Relaxed structures from a DFT study of CH3CH(CH2)NCHCNC adsorbed on Ni-terminated δ-Ni2Si(100) (axes b < a < c)

They can include metastable forms and reference structures, such as a clean host or a free molecule. Learned potentials proposed many of the starting structures, and made any amorphous part.

A slab (C6H7N2Ni48Si24), relaxed in rev-vdW-DF2 with the first 32 atoms held:
87
Lattice="10.2355 0 0 -0.551 10.2207 0 0 0 25" pbc="T T F"
Ni 0.311 1.679 6
Ni 7.85 4.234 6
Ni 5.154 6.789 6
Ni 2.457 9.344 6
Ni 4.737 0.949 6.646
Ni 2.041 3.504 6.646
Ni 9.58 6.059 6.646
Ni 6.883 8.614 6.646
Si 9.008 0.055 6.872
Si 6.311 2.61 6.872
Si 3.615 5.165 6.872
Si 0.918 7.72 6.872
Si 2.542 1.332 7.232
Si -0.155 3.887 7.232
Si 7.384 6.443 7.232
Si 4.687 8.998 7.232
Ni 8.507 2.226 7.459
Ni 5.81 4.782 7.459
Ni 3.114 7.337 7.459
Ni 0.417 9.892 7.459
Ni 6.777 0.401 8.104
Ni 4.081 2.956 8.104
Ni 1.384 5.511 8.104
Ni 8.923 8.067 8.104
Ni 0.762 2.154 8.508
Ni 8.3 4.709 8.508
Ni 5.604 7.264 8.508
Ni 2.907 9.819 8.508
Ni 9.268 0.329 9.154
Ni 6.571 2.884 9.154
Ni 3.874 5.439 9.154
Ni 1.178 7.994 9.154
Si 4.979 1.218 9.334
Si 2.297 3.776 9.339
Si 7.129 8.871 9.31
Si 9.858 6.328 9.412
Si 8.748 2.504 9.736
Si 6.061 5.027 9.787
Si 3.319 7.581 9.809
Si 0.666 10.122 9.794
Ni 2.776 1.58 9.933
Ni 7.634 6.681 9.943
Ni 4.911 9.248 9.921
Ni 0.084 4.144 9.964
Ni 7.163 0.939 10.527
Ni 4.503 3.413 10.521
Ni 9.369 8.474 10.501
Ni 1.819 5.892 10.555
Ni 0.289 1.688 11.035
Ni 5.198 6.841 11.025
Ni 7.94 4.216 11.101
Ni 2.456 9.403 11.089
Ni 6.823 8.614 11.537
Ni 4.743 0.913 11.582
Ni 2.004 3.431 11.558
Si 8.963 0.047 11.701
Ni 9.636 6.104 11.678
Si 6.252 2.575 12.142
Ni 5.813 4.783 12.204
Si 3.573 5.081 12.172
Ni 3.089 7.308 12.191
Si 2.509 1.271 12.274
Si -0.16 3.852 12.291
Si 7.404 6.462 12.275
Si 4.68 9.009 12.287
Ni 0.347 9.822 12.393
Ni 8.497 2.194 12.554
Ni 4.047 2.909 12.852
Si 0.936 7.591 12.859
Ni 8.858 8.188 12.874
Ni 6.846 0.43 12.975
Ni 1.446 5.375 12.995
C 8.395 0.932 13.988
C 9.622 9.567 14.178
N 9.249 0.267 14.596
H 3.588 7.116 14.711
N 0.935 7.877 14.717
C 1.297 5.507 14.968
C 0.112 8.814 15.146
H 0.265 5.209 15.207
H 1.993 4.743 15.347
C 1.6 6.881 15.566
C 3.092 7.19 15.694
H 3.255 8.206 16.084
H -0.032 8.972 16.223
H 3.566 6.467 16.374
H 1.145 6.952 16.573

A slab (C6H7N2Ni48Si24), relaxed in rev-vdW-DF2 with the first 32 atoms held:
87
Lattice="10.2355 0 0 -0.551 10.2207 0 0 0 25" pbc="T T F"
Ni 0.311 1.679 6
Ni 7.85 4.234 6
Ni 5.154 6.789 6
Ni 2.457 9.344 6
Ni 4.737 0.949 6.646
Ni 2.041 3.504 6.646
Ni 9.58 6.059 6.646
Ni 6.883 8.614 6.646
Si 9.008 0.055 6.872
Si 6.311 2.61 6.872
Si 3.615 5.165 6.872
Si 0.918 7.72 6.872
Si 2.542 1.332 7.232
Si -0.155 3.887 7.232
Si 7.384 6.443 7.232
Si 4.687 8.998 7.232
Ni 8.507 2.226 7.459
Ni 5.81 4.782 7.459
Ni 3.114 7.337 7.459
Ni 0.417 9.892 7.459
Ni 6.777 0.401 8.104
Ni 4.081 2.956 8.104
Ni 1.384 5.511 8.104
Ni 8.923 8.067 8.104
Ni 0.762 2.154 8.508
Ni 8.3 4.709 8.508
Ni 5.604 7.264 8.508
Ni 2.907 9.819 8.508
Ni 9.268 0.329 9.154
Ni 6.571 2.884 9.154
Ni 3.874 5.439 9.154
Ni 1.178 7.994 9.154
Si 4.99 1.22 9.305
Si 2.29 3.763 9.348
Si 9.832 6.324 9.344
Si 7.139 8.899 9.364
Si 8.749 2.441 9.813
Si 6.055 5.037 9.779
Si 3.37 7.587 9.756
Si 0.625 10.144 9.791
Ni 2.767 1.576 9.924
Ni 0.073 4.132 9.948
Ni 7.626 6.701 9.932
Ni 4.929 9.252 9.928
Ni 7.151 0.859 10.539
Ni 4.509 3.397 10.508
Ni 1.879 5.925 10.523
Ni 9.294 8.562 10.574
Ni 7.914 4.255 11.046
Ni 2.449 9.343 11.036
Ni 0.381 1.666 11.079
Ni 5.188 6.866 11.059
Ni 4.666 0.921 11.51
Ni 1.993 3.482 11.6
Ni 9.573 6.047 11.602
Ni 6.912 8.66 11.604
Si 0.896 7.705 11.727
Si 6.262 2.57 12.119
Si 3.581 5.058 12.116
Ni 8.518 2.172 12.248
Ni 5.799 4.769 12.192
Si 4.653 9.002 12.242
Si 2.495 1.28 12.273
Si -0.147 3.906 12.307
Si 7.37 6.429 12.25
Ni 3.134 7.299 12.413
Ni 0.343 9.828 12.471
Ni 4.058 2.892 12.841
Si 8.286 10.208 12.802
Ni 6.606 0.447 12.927
Ni 1.452 5.597 12.972
Ni 8.895 7.963 13.027
C 2.04 7.169 13.934
C 0.355 8.815 14.16
N 8.291 9.351 14.508
N 1.376 7.996 14.574
C 6.656 0.159 14.855
H 6.552 8.286 15.037
C 9.426 8.739 14.951
H 5.08 10.189 15.207
H 7.002 1.122 15.271
C 7.023 9.253 15.291
H 9.408 8.177 15.887
C 7.285 9.302 16.8
H 7.877 10.192 17.062
H 7.798 8.406 17.178
H 6.319 9.367 17.318

A slab (C6H7N2Ni48Si24), relaxed in rev-vdW-DF2 with the first 32 atoms held:
87
Lattice="10.2355 0 0 -0.551 10.2207 0 0 0 25" pbc="T T F"
Ni 0.311 1.679 6
Ni 7.85 4.234 6
Ni 5.154 6.789 6
Ni 2.457 9.344 6
Ni 4.737 0.949 6.646
Ni 2.041 3.504 6.646
Ni 9.58 6.059 6.646
Ni 6.883 8.614 6.646
Si 9.008 0.055 6.872
Si 6.311 2.61 6.872
Si 3.615 5.165 6.872
Si 0.918 7.72 6.872
Si 2.542 1.332 7.232
Si -0.155 3.887 7.232
Si 7.384 6.443 7.232
Si 4.687 8.998 7.232
Ni 8.507 2.226 7.459
Ni 5.81 4.782 7.459
Ni 3.114 7.337 7.459
Ni 0.417 9.892 7.459
Ni 6.777 0.401 8.104
Ni 4.081 2.956 8.104
Ni 1.384 5.511 8.104
Ni 8.923 8.067 8.104
Ni 0.762 2.154 8.508
Ni 8.3 4.709 8.508
Ni 5.604 7.264 8.508
Ni 2.907 9.819 8.508
Ni 9.268 0.329 9.154
Ni 6.571 2.884 9.154
Ni 3.874 5.439 9.154
Ni 1.178 7.994 9.154
Si 5.002 1.214 9.34
Si 2.293 3.771 9.283
Si 7.143 8.891 9.332
Si 9.838 6.352 9.398
Si 8.735 2.473 9.792
Si 6.051 5.015 9.79
Si 3.318 7.586 9.799
Si 0.65 10.113 9.787
Ni 2.774 1.57 9.886
Ni 0.068 4.142 9.923
Ni 7.626 6.706 9.927
Ni 4.919 9.241 9.924
Ni 7.183 0.85 10.528
Ni 1.785 5.906 10.49
Ni 4.515 3.343 10.572
Ni 9.341 8.587 10.6
Ni 7.939 4.33 11.046
Ni 5.157 6.813 11.046
Ni 2.463 9.398 11.047
Ni 0.336 1.619 11.072
Ni 1.999 3.445 11.483
Ni 6.827 8.588 11.547
Ni 4.697 0.915 11.581
Ni 9.622 6.124 11.646
Si 3.589 5.098 11.977
Si 8.958 0.007 12.178
Si 2.511 1.311 12.192
Ni 8.46 2.223 12.201
Si -0.17 3.874 12.244
Ni 5.818 4.73 12.207
Si 7.363 6.43 12.245
Ni 2.996 7.315 12.193
Si 6.221 2.505 12.296
Si 4.631 8.954 12.261
Ni 0.421 9.837 12.549
Ni 6.745 0.33 12.874
Ni 1.445 5.426 12.859
Ni 8.783 8.069 12.941
Ni 4.005 2.944 12.999
Si 0.819 7.625 12.973
C 3.396 3.665 14.535
C 0.789 10.077 14.526
H 2.409 0.104 14.622
C 1.925 5.539 14.665
H 0.746 0.74 14.81
N 0.991 7.681 14.799
H 8.626 8.628 14.865
N 2.75 4.531 15.089
C 1.559 6.639 15.436
C 0.488 8.89 15.448
C 9.244 8.736 15.794
H 8.864 9.628 16.314
H 9.063 7.845 16.412
H 1.047 9.028 16.395
H 1.725 6.697 16.519

A slab (C6H7N2Ni48Si24), relaxed in rev-vdW-DF2 with the first 32 atoms held:
87
Lattice="10.2355 0 0 -0.551 10.2207 0 0 0 25" pbc="T T F"
Ni 0.311 1.679 6
Ni 7.85 4.234 6
Ni 5.154 6.789 6
Ni 2.457 9.344 6
Ni 4.737 0.949 6.646
Ni 2.041 3.504 6.646
Ni 9.58 6.059 6.646
Ni 6.883 8.614 6.646
Si 9.008 0.055 6.872
Si 6.311 2.61 6.872
Si 3.615 5.165 6.872
Si 0.918 7.72 6.872
Si 2.542 1.332 7.232
Si -0.155 3.887 7.232
Si 7.384 6.443 7.232
Si 4.687 8.998 7.232
Ni 8.507 2.226 7.459
Ni 5.81 4.782 7.459
Ni 3.114 7.337 7.459
Ni 0.417 9.892 7.459
Ni 6.777 0.401 8.104
Ni 4.081 2.956 8.104
Ni 1.384 5.511 8.104
Ni 8.923 8.067 8.104
Ni 0.762 2.154 8.508
Ni 8.3 4.709 8.508
Ni 5.604 7.264 8.508
Ni 2.907 9.819 8.508
Ni 9.268 0.329 9.154
Ni 6.571 2.884 9.154
Ni 3.874 5.439 9.154
Ni 1.178 7.994 9.154
Si 7.136 8.875 9.222
Si 4.991 1.232 9.333
Si 2.304 3.776 9.349
Si 9.844 6.328 9.363
Si 6.051 5.034 9.738
Si 8.734 2.481 9.785
Si 3.341 7.568 9.791
Si 0.66 10.141 9.779
Ni 0.083 4.132 9.935
Ni 7.63 6.693 9.907
Ni 4.912 9.245 9.872
Ni 2.798 1.595 9.951
Ni 7.173 0.841 10.536
Ni 1.773 5.964 10.54
Ni 4.563 3.472 10.626
Ni 9.377 8.483 10.591
Ni 7.826 4.291 11.049
Ni 0.366 1.727 11.051
Ni 5.186 6.736 11.077
Ni 2.485 9.365 11.054
Ni 6.887 8.621 11.407
Ni 4.725 0.895 11.564
Ni 2.068 3.473 11.581
Ni 9.51 6.04 11.604
Si 8.997 0.043 11.956
Si 6.236 2.509 12.126
Ni 8.476 2.222 12.206
Si 3.594 5.072 12.241
Si 7.247 6.454 12.199
Ni 3.095 7.285 12.235
Si 0.861 7.634 12.244
Si 4.679 8.941 12.174
Ni 0.401 9.855 12.247
Si 2.548 1.312 12.286
Si -0.154 3.868 12.258
Ni 5.825 4.685 12.593
Ni 6.807 0.283 12.936
Ni 1.369 5.463 12.884
Ni 4.112 2.892 13.042
Ni 8.906 7.999 13.036
C 7.376 6.943 14.042
C 6.969 9.344 14.077
N 6.265 4.896 14.469
N 7.369 8.262 14.521
H 7.122 2.271 14.785
C 6.946 5.915 14.938
C 4.459 3.25 14.953
H 3.611 3.901 15.219
H 4.312 2.266 15.427
C 5.778 3.871 15.421
C 6.879 2.844 15.693
H 7.798 3.338 16.04
H 7.054 6.043 16.026
H 5.586 4.401 16.379
H 6.546 2.135 16.465

A slab (C6H7N2Ni48Si24), relaxed in rev-vdW-DF2 with the first 32 atoms held:
87
Lattice="10.2355 0 0 -0.551 10.2207 0 0 0 25" pbc="T T F"
Ni 0.311 1.679 6
Ni 7.85 4.234 6
Ni 5.154 6.789 6
Ni 2.457 9.344 6
Ni 4.737 0.949 6.646
Ni 2.041 3.504 6.646
Ni 9.58 6.059 6.646
Ni 6.883 8.614 6.646
Si 9.008 0.055 6.872
Si 6.311 2.61 6.872
Si 3.615 5.165 6.872
Si 0.918 7.72 6.872
Si 2.542 1.332 7.232
Si -0.155 3.887 7.232
Si 7.384 6.443 7.232
Si 4.687 8.998 7.232
Ni 8.507 2.226 7.459
Ni 5.81 4.782 7.459
Ni 3.114 7.337 7.459
Ni 0.417 9.892 7.459
Ni 6.777 0.401 8.104
Ni 4.081 2.956 8.104
Ni 1.384 5.511 8.104
Ni 8.923 8.067 8.104
Ni 0.762 2.154 8.508
Ni 8.3 4.709 8.508
Ni 5.604 7.264 8.508
Ni 2.907 9.819 8.508
Ni 9.268 0.329 9.154
Ni 6.571 2.884 9.154
Ni 3.874 5.439 9.154
Ni 1.178 7.994 9.154
Si 9.833 6.315 9.324
Si 7.124 8.891 9.288
Si 4.99 1.225 9.351
Si 2.301 3.764 9.36
Si 3.367 7.595 9.745
Si 0.663 10.151 9.737
Si 8.747 2.468 9.8
Si 6.049 5.03 9.789
Ni 7.627 6.704 9.904
Ni 4.915 9.255 9.933
Ni 2.774 1.581 9.96
Ni 0.087 4.134 9.954
Ni 7.16 0.868 10.547
Ni 4.521 3.381 10.525
Ni 1.885 5.938 10.539
Ni 9.312 8.588 10.572
Ni 7.932 4.313 11.026
Ni 2.45 9.345 11.05
Ni 0.37 1.604 11.088
Ni 5.119 6.819 11.088
Ni 6.854 8.603 11.495
Ni 4.699 0.898 11.582
Ni 1.983 3.492 11.608
Ni 9.576 6.088 11.581
Si 0.899 7.729 11.745
Si 8.95 0.028 12.101
Si 3.594 5.082 12.129
Ni 8.493 2.248 12.21
Ni 5.823 4.726 12.204
Si 7.358 6.444 12.218
Si 2.496 1.282 12.298
Si 6.235 2.498 12.272
Si -0.152 3.94 12.313
Si 4.675 8.972 12.269
Ni 3.098 7.324 12.502
Ni 0.389 9.812 12.612
Ni 4.032 2.911 12.861
Ni 6.78 0.324 12.953
Ni 1.429 5.603 12.982
Ni 8.835 8.084 12.993
C 1.935 7.138 13.977
C 0.327 8.853 14.302
N 1.281 7.962 14.657
N 8.328 8.722 14.73
C 6.388 10.198 14.877
H 6.403 8.044 14.979
H 5.913 0.051 15.273
H 7.534 0.826 15.261
C 9.476 8.98 15.273
C 7.013 8.884 15.355
H 9.634 9.18 16.343
C 7.073 8.808 16.883
H 7.556 7.878 17.219
H 6.05 8.828 17.283
H 7.611 9.667 17.311
